Relaxed structures from a DFT study of Mg on Si's site at the 90° Shockley partial in Si (Fd-3m)

They can include metastable forms and reference structures, such as a clean host or a free molecule. Learned potentials proposed many of the starting structures, and made any amorphous part.

The defect in the dipole's cell (MgSi575, charge -1, net moment 1 μB), relaxed in r2SCAN:
576
Lattice="18.8602 -18.9094 0.0129 21.0645 18.9094 -0.0214 0 0 15.3992" pbc="T T T"
Si 21.819 -15.345 0.012
Si 21.734 -12.988 0.011
Si 17.275 -12.211 0.009
Si 23.92 -12.157 0.012
Si 10.544 -9.87 0.009
Si 17.258 -9.845 0.009
Si 23.904 -9.814 0.012
Si 19.487 -9.055 0.011
Si 19.529 -6.694 0.015
Si 26.142 -6.692 0.011
Si 8.261 -5.878 0.005
Si 15.075 -5.901 0.006
Si 21.759 -5.899 0.015
Si 28.355 -5.937 0.033
Si 15.179 -3.534 0.007
Si 21.876 -3.542 0.018
Si 17.456 -2.762 0.011
Si 3.677 -2.749 0.01
Si 24.111 -2.744 0.015
Si 17.752 -0.413 0.019
Si 24.378 -0.394 0.015
Si 1.073 0.399 0.011
Si 19.992 0.394 0.007
Si 20.261 2.745 0.015
Si 26.964 2.734 0.022
Si 7.335 2.793 0
Si 13.743 2.89 0.02
Si 22.507 3.547 0.018
Si 15.955 3.595 0.012
Si 16.018 5.928 0.012
Si 22.615 5.906 0.011
Si 29.325 5.871 0.038
Si 31.587 6.634 -0.008
Si 18.227 6.703 0.006
Si 24.856 6.69 0.015
Si 18.251 9.048 0.003
Si 11.645 9.061 -0.008
Si 24.889 9.056 0.004
Si 13.859 9.797 0.031
Si 20.456 9.848 -0.003
Si 27.124 9.842 0.011
Si 20.423 12.204 -0.011
Si 27.102 12.216 -0.004
Si 16.03 12.912 -0.008
Si 22.63 13 -0.012
Si 22.535 15.358 -0.019
Si 28.421 -3.596 0.059
Si 30.633 -2.88 0.125
Si 3.341 -0.392 0.069
Si 7.628 0.431 0.068
Si 29.259 3.487 0.067
Si 13.841 12.122 0.059
Si 13.352 0.608 0.267
Si 31.036 -0.617 0.661
Si 11.137 0.615 1.257
Si 33.283 -0.593 1.626
Si 11.727 -3.424 1.805
Si 10.576 2.866 1.762
Si 16.302 -16.152 1.919
Si 18.506 -15.348 1.93
Si 18.413 -12.991 1.93
Si 25.022 -12.956 1.923
Si 13.883 -12.263 1.929
Si 20.622 -12.199 1.933
Si 13.89 -9.868 1.924
Si 20.598 -9.842 1.934
Si 27.19 -9.816 1.912
Si 16.131 -9.067 1.937
Si 29.41 -9.098 1.932
Si 9.429 -9.038 1.937
Si 22.807 -9.04 1.938
Si 29.41 -6.779 1.943
Si 16.173 -6.69 1.942
Si 22.842 -6.69 1.94
Si 9.438 -6.633 1.925
Si 18.422 -5.91 1.941
Si 25.058 -5.906 1.936
Si 11.692 -5.824 1.867
Si 25.152 -3.554 1.945
Si 4.834 -3.523 1.939
Si 18.533 -3.547 1.948
Si 33.741 -2.884 1.902
Si 20.786 -2.753 1.943
Si 14.067 -2.704 1.911
Si 21.026 -0.397 1.95
Si 23.277 0.405 1.93
Si 37.688 0.397 1.87
Si 16.97 2.742 1.94
Si 4.069 2.765 1.927
Si 23.597 2.753 1.948
Si 32.703 3.372 1.916
Si 19.194 3.539 1.942
Si 6.221 3.611 1.903
Si 12.711 3.725 1.925
Si 32.705 5.791 1.91
Si 19.298 5.894 1.932
Si 25.969 5.895 1.944
Si 12.734 6.032 1.934
Si 14.954 6.719 1.94
Si 21.519 6.699 1.933
Si 8.34 6.77 1.864
Si 14.962 9.043 1.948
Si 21.556 9.059 1.925
Si 28.256 9.055 1.942
Si 17.16 9.831 1.931
Si 23.778 9.856 1.925
Si 17.128 12.172 1.925
Si 23.756 12.22 1.917
Si 19.313 12.987 1.914
Si 25.977 13.023 1.918
Si 19.215 15.339 1.9
Si 21.397 16.147 1.904
Si 21.066 18.504 1.901
Si 31.606 -6.024 2.012
Si 27.366 -2.781 1.972
Si 7.06 -2.7 1.951
Si 14.536 -0.376 2.013
Si 27.563 -0.417 1.956
Si 4.473 0.419 1.991
Si 16.757 0.39 1.968
Si 30.348 2.636 2.014
Si 25.877 3.525 1.96
Si 28.228 6.665 1.972
Si 31.581 -3.699 2.072
Si 6.788 -0.334 2.102
Si 29.765 0.323 2.354
Si 11.24 -0.342 3.466
Si 34.264 0.336 3.628
Si 9.464 3.685 3.696
Si 15.057 -13.013 3.848
Si 26.092 -9.067 3.845
Si 12.776 -9.032 3.842
Si 12.798 -6.632 3.823
Si 8.315 -3.382 3.85
Si 10.666 -2.648 3.754
Si 36.57 -0.417 3.751
Si 1.089 0.407 3.826
Si 33.976 2.699 3.807
Si 13.685 2.778 3.832
Si 36.198 3.529 3.819
Si 9.448 6.009 3.767
Si 31.601 6.635 3.846
Si 18.245 9.023 3.848
Si 24.904 9.08 3.85
Si 20.448 9.837 3.85
Si 27.14 9.893 3.85
Si 20.419 12.194 3.838
Si 27.143 12.277 3.841
Si 16.024 12.956 3.847
Si 22.623 12.992 3.839
Si 22.523 15.348 3.828
Si 18.11 16.146 3.819
Si 19.635 -16.144 3.856
Si 21.822 -15.341 3.863
Si 21.728 -12.99 3.859
Si 17.282 -12.215 3.855
Si 23.922 -12.192 3.858
Si 10.546 -9.869 3.857
Si 17.263 -9.85 3.857
Si 23.892 -9.848 3.86
Si 19.489 -9.061 3.86
Si 19.529 -6.701 3.862
Si 26.099 -6.739 3.861
Si 28.314 -6.037 3.863
Si 15.061 -5.873 3.865
Si 21.754 -5.904 3.865
Si 8.325 -5.796 3.859
Si 28.332 -3.728 3.879
Si 34.817 -3.606 3.851
Si 15.138 -3.496 3.874
Si 21.862 -3.548 3.868
Si 3.656 -2.757 3.854
Si 24.088 -2.756 3.87
Si 17.434 -2.748 3.876
Si 3.325 -0.399 3.858
Si 17.72 -0.399 3.939
Si 24.289 -0.399 3.871
Si 13.438 0.421 3.908
Si 19.982 0.395 3.904
Si 26.505 0.374 3.858
Si 20.264 2.746 3.87
Si 26.973 2.708 3.899
Si 7.29 2.896 3.856
Si 15.907 3.533 3.861
Si 22.507 3.55 3.869
Si 29.345 5.833 3.908
Si 16 5.879 3.857
Si 22.62 5.913 3.859
Si 18.212 6.674 3.857
Si 24.861 6.706 3.86
Si 11.643 6.769 3.855
Si 11.642 9.088 3.863
Si 13.864 9.803 3.873
Si 13.85 12.126 3.898
Si 30.47 -2.877 4.009
Si 29.313 3.429 3.967
Si 7.702 0.606 4.119
Si 29.891 -0.629 4.535
Si 9.905 0.607 5.122
Si 27.703 -0.607 5.595
Si 10.441 2.851 5.629
Si 11.718 -3.433 5.74
Si 33.44 -0.429 5.66
Si 37.691 0.395 5.679
Si 8.354 6.75 5.718
Si 19.223 15.344 5.744
Si 21.097 18.513 5.726
Si 16.29 -16.156 5.771
Si 18.498 -15.357 5.782
Si 18.407 -12.998 5.785
Si 25.019 -12.941 5.797
Si 13.937 -12.207 5.775
Si 20.617 -12.207 5.787
Si 20.59 -9.851 5.788
Si 13.917 -9.83 5.766
Si 27.196 -9.825 5.766
Si 22.798 -9.057 5.785
Si 29.403 -9.064 5.798
Si 9.429 -9.039 5.782
Si 16.153 -9.048 5.781
Si 16.189 -6.681 5.781
Si 22.826 -6.71 5.792
Si 29.405 -6.742 5.809
Si 9.438 -6.639 5.781
Si 31.614 -6.013 5.827
Si 18.436 -5.906 5.788
Si 25.037 -5.939 5.789
Si 11.687 -5.829 5.762
Si 25.103 -3.602 5.8
Si 4.818 -3.538 5.773
Si 18.548 -3.548 5.791
Si 27.313 -2.895 5.794
Si 20.799 -2.751 5.798
Si 33.711 -2.797 5.758
Si 7.03 -2.703 5.766
Si 14.029 -2.698 5.824
Si 21.069 -0.4 5.816
Si 4.312 0.412 5.811
Si 23.302 0.408 5.815
Si 16.955 2.739 5.795
Si 4.07 2.776 5.778
Si 23.596 2.759 5.796
Si 19.187 3.531 5.793
Si 25.867 3.54 5.8
Si 32.851 3.507 5.768
Si 6.228 3.633 5.799
Si 12.655 3.579 5.759
Si 12.701 5.924 5.767
Si 19.296 5.889 5.784
Si 25.965 5.908 5.786
Si 32.78 5.882 5.764
Si 14.922 6.666 5.776
Si 21.519 6.691 5.784
Si 28.214 6.704 5.787
Si 14.951 8.998 5.779
Si 21.555 9.052 5.775
Si 28.25 9.08 5.772
Si 17.15 9.805 5.766
Si 23.776 9.847 5.775
Si 17.131 12.149 5.752
Si 23.75 12.21 5.764
Si 19.312 12.986 5.758
Si 25.97 13.01 5.765
Si 21.407 16.151 5.751
Si 31.587 -3.688 5.876
Si 6.523 -0.37 5.877
Si 16.6 0.398 5.868
Si 30.627 2.684 5.867
Si 14.274 -0.338 5.957
Si 31.267 0.37 6.096
Si 9.811 -0.372 7.309
Si 34.83 -3.65 7.646
Si 10.413 -2.679 7.596
Si 36.723 -0.415 7.637
Si 26.79 0.344 7.617
Si 34.515 0.368 7.574
Si 9.46 3.676 7.589
Si 9.438 5.998 7.645
Si 19.628 -16.147 7.712
Si 21.818 -15.345 7.715
Si 15.066 -12.998 7.707
Si 21.733 -12.988 7.713
Si 17.288 -12.202 7.712
Si 23.919 -12.157 7.715
Si 10.552 -9.856 7.709
Si 17.265 -9.836 7.712
Si 23.902 -9.815 7.714
Si 12.789 -9.047 7.693
Si 19.492 -9.05 7.715
Si 26.11 -9.032 7.693
Si 12.822 -6.663 7.674
Si 19.533 -6.689 7.719
Si 26.14 -6.691 7.713
Si 8.262 -5.878 7.706
Si 15.081 -5.895 7.709
Si 21.763 -5.896 7.721
Si 28.354 -5.929 7.734
Si 28.41 -3.584 7.747
Si 8.188 -3.505 7.695
Si 15.183 -3.529 7.712
Si 21.878 -3.536 7.728
Si 17.462 -2.759 7.72
Si 3.679 -2.748 7.712
Si 24.114 -2.742 7.728
Si 17.764 -0.411 7.736
Si 24.472 -0.397 7.677
Si 1.076 0.4 7.715
Si 20.011 0.392 7.735
Si 20.265 2.743 7.72
Si 27.026 2.713 7.68
Si 34.005 2.704 7.699
Si 7.333 2.793 7.7
Si 13.741 2.89 7.721
Si 22.511 3.544 7.723
Si 29.319 3.505 7.695
Si 36.214 3.545 7.69
Si 15.952 3.595 7.714
Si 16.016 5.929 7.711
Si 22.617 5.904 7.712
Si 29.347 5.881 7.684
Si 11.642 6.741 7.687
Si 18.226 6.702 7.704
Si 24.857 6.689 7.713
Si 31.607 6.655 7.686
Si 18.252 9.047 7.697
Si 11.643 9.064 7.697
Si 24.89 9.056 7.703
Si 13.867 9.774 7.697
Si 27.123 9.847 7.705
Si 20.456 9.85 7.696
Si 13.859 12.09 7.705
Si 20.424 12.205 7.687
Si 27.101 12.219 7.694
Si 16.034 12.922 7.666
Si 22.63 13.003 7.689
Si 22.537 15.361 7.681
Si 18.116 16.13 7.664
Si 30.629 -2.87 7.844
Si 3.343 -0.391 7.771
Si 7.624 0.43 7.768
Si 13.349 0.608 7.969
Si 31.142 -0.596 8.249
Si 11.133 0.615 8.957
Si 33.331 -0.653 9.308
Si 11.726 -3.423 9.506
Si 10.574 2.866 9.461
Si 16.302 -16.153 9.634
Si 18.506 -15.347 9.639
Si 18.415 -12.989 9.637
Si 25.021 -12.956 9.625
Si 13.891 -12.252 9.63
Si 20.624 -12.195 9.637
Si 13.896 -9.86 9.626
Si 20.604 -9.837 9.637
Si 27.188 -9.817 9.614
Si 16.137 -9.061 9.639
Si 29.401 -9.087 9.636
Si 9.431 -9.037 9.637
Si 22.814 -9.031 9.641
Si 16.18 -6.684 9.645
Si 22.858 -6.679 9.644
Si 9.438 -6.633 9.626
Si 18.43 -5.905 9.647
Si 25.076 -5.887 9.642
Si 11.692 -5.823 9.568
Si 4.832 -3.526 9.642
Si 33.763 -2.942 9.583
Si 14.065 -2.703 9.613
Si 27.704 -0.393 9.647
Si 23.402 0.39 9.639
Si 37.702 0.398 9.591
Si 16.969 2.749 9.643
Si 23.629 2.746 9.635
Si 30.357 2.728 9.647
Si 4.068 2.765 9.63
Si 32.714 3.394 9.608
Si 19.194 3.543 9.643
Si 25.91 3.504 9.626
Si 6.22 3.611 9.605
Si 12.709 3.727 9.625
Si 32.717 5.807 9.61
Si 19.297 5.898 9.632
Si 25.984 5.881 9.625
Si 12.733 6.034 9.633
Si 14.951 6.726 9.636
Si 21.52 6.7 9.633
Si 28.24 6.657 9.639
Si 8.338 6.77 9.566
Si 28.26 9.049 9.626
Si 14.959 9.051 9.64
Si 21.555 9.06 9.625
Si 17.159 9.831 9.619
Si 23.778 9.855 9.624
Si 17.126 12.169 9.607
Si 23.754 12.219 9.618
Si 19.312 12.984 9.611
Si 25.977 13.019 9.62
Si 19.216 15.335 9.595
Si 21.397 16.146 9.603
Si 21.076 18.504 9.611
Si 29.407 -6.765 9.651
Si 31.636 -6.114 9.653
Si 31.63 -3.827 9.711
Si 18.546 -3.541 9.655
Si 25.192 -3.531 9.651
Si 7.058 -2.701 9.652
Si 20.804 -2.747 9.656
Si 27.415 -2.749 9.68
Si 14.534 -0.375 9.715
Si 21.106 -0.398 9.657
Si 4.471 0.418 9.695
Si 16.753 0.395 9.673
Si 6.786 -0.335 9.803
Si 29.88 0.449 9.853
Si 11.235 -0.342 11.165
Si 34.231 0.285 11.371
Si 9.464 3.684 11.396
Si 12.774 -9.034 11.543
Si 26.104 -9.043 11.547
Si 12.797 -6.633 11.524
Si 34.832 -3.656 11.537
Si 10.663 -2.648 11.454
Si 36.556 -0.439 11.455
Si 1.089 0.406 11.537
Si 33.931 2.657 11.521
Si 13.684 2.78 11.531
Si 36.164 3.507 11.526
Si 9.448 6.008 11.466
Si 31.595 6.633 11.544
Si 24.872 6.695 11.548
Si 18.239 9.031 11.547
Si 24.907 9.07 11.544
Si 20.445 9.838 11.549
Si 27.146 9.874 11.548
Si 20.414 12.194 11.54
Si 27.145 12.263 11.54
Si 16.029 12.921 11.539
Si 22.619 12.99 11.54
Si 22.516 15.346 11.531
Si 18.11 16.129 11.518
Si 19.637 -16.143 11.561
Si 21.824 -15.337 11.566
Si 15.042 -13.03 11.552
Si 21.734 -12.984 11.562
Si 17.271 -12.223 11.559
Si 23.927 -12.181 11.56
Si 10.547 -9.871 11.559
Si 17.261 -9.855 11.559
Si 23.904 -9.834 11.561
Si 19.491 -9.059 11.562
Si 19.541 -6.697 11.565
Si 26.135 -6.708 11.563
Si 28.339 -5.955 11.574
Si 15.06 -5.873 11.566
Si 21.77 -5.892 11.568
Si 8.324 -5.799 11.559
Si 28.444 -3.627 11.585
Si 15.139 -3.495 11.574
Si 21.899 -3.536 11.575
Si 8.312 -3.384 11.55
Si 30.637 -2.943 11.602
Si 3.652 -2.76 11.557
Si 17.435 -2.746 11.575
Si 24.139 -2.735 11.581
Si 3.324 -0.401 11.564
Si 17.734 -0.397 11.631
Si 24.452 -0.389 11.602
Si 13.433 0.423 11.606
Si 20.006 0.395 11.588
Si 26.735 0.383 11.629
Si 20.275 2.747 11.564
Si 26.991 2.735 11.586
Si 7.29 2.895 11.555
Si 15.903 3.545 11.562
Si 22.524 3.544 11.557
Si 29.289 3.473 11.625
Si 15.994 5.895 11.561
Si 22.627 5.908 11.553
Si 29.338 5.855 11.592
Si 18.209 6.682 11.555
Si 11.641 6.771 11.555
Si 11.64 9.09 11.561
Si 13.863 9.799 11.575
Si 13.847 12.116 11.597
Mg 31.257 -0.482 11.749
Si 7.702 0.605 11.82
Si 9.905 0.608 12.823
Si 10.442 2.851 13.329
Si 11.716 -3.434 13.439
Si 33.362 -0.572 13.394
Si 37.664 0.384 13.385
Si 8.355 6.751 13.416
Si 21.08 18.509 13.43
Si 16.277 -16.163 13.47
Si 18.489 -15.358 13.482
Si 18.407 -12.997 13.484
Si 25.021 -12.941 13.496
Si 13.892 -12.253 13.475
Si 20.619 -12.199 13.486
Si 13.895 -9.862 13.466
Si 20.601 -9.839 13.487
Si 27.198 -9.825 13.464
Si 16.136 -9.067 13.479
Si 29.402 -9.06 13.495
Si 9.427 -9.044 13.484
Si 22.813 -9.033 13.484
Si 16.182 -6.694 13.479
Si 22.862 -6.677 13.491
Si 29.409 -6.738 13.504
Si 9.436 -6.643 13.481
Si 18.43 -5.913 13.485
Si 25.082 -5.881 13.488
Si 11.684 -5.832 13.461
Si 31.609 -3.728 13.55
Si 18.548 -3.553 13.486
Si 4.817 -3.544 13.472
Si 25.213 -3.524 13.502
Si 33.753 -2.88 13.462
Si 20.802 -2.751 13.49
Si 27.452 -2.754 13.513
Si 7.028 -2.705 13.466
Si 14.026 -2.698 13.521
Si 21.084 -0.4 13.498
Si 4.315 0.412 13.513
Si 23.325 0.407 13.491
Si 16.957 2.742 13.489
Si 4.073 2.776 13.477
Si 23.6 2.759 13.493
Si 32.734 3.396 13.474
Si 19.191 3.535 13.484
Si 25.867 3.545 13.495
Si 6.231 3.634 13.499
Si 12.656 3.58 13.457
Si 32.722 5.806 13.465
Si 12.702 5.925 13.465
Si 19.296 5.894 13.48
Si 25.964 5.909 13.486
Si 14.918 6.682 13.486
Si 21.522 6.69 13.478
Si 28.218 6.684 13.502
Si 14.941 9.019 13.497
Si 21.555 9.05 13.472
Si 28.251 9.065 13.481
Si 17.147 9.806 13.474
Si 23.779 9.841 13.471
Si 17.124 12.146 13.464
Si 23.75 12.206 13.462
Si 19.305 12.983 13.463
Si 25.97 13.002 13.464
Si 19.212 15.339 13.453
Si 21.397 16.148 13.455
Si 31.623 -6.036 13.552
Si 6.524 -0.371 13.578
Si 27.895 -0.415 13.56
Si 16.597 0.401 13.553
Si 30.422 2.655 13.581
Si 14.272 -0.337 13.651
Si 30.239 0.32 14.009
Si 9.814 -0.372 15.01
Si 34.425 0.351 15.241
Si 10.413 -2.68 15.295
Si 36.662 -0.421 15.33
Si 9.462 3.676 15.288
Si 9.44 5.999 15.343
Si 19.629 -16.148 15.406
Si 15.05 -13.013 15.402
Si 12.78 -9.059 15.392
Si 26.111 -9.033 15.389
Si 12.818 -6.671 15.371
Si 34.822 -3.668 15.385
Si 8.188 -3.505 15.394
Si 26.643 0.382 15.379
Si 33.964 2.684 15.383
Si 36.185 3.529 15.382
Si 11.645 6.738 15.385
Si 18.102 16.129 15.376
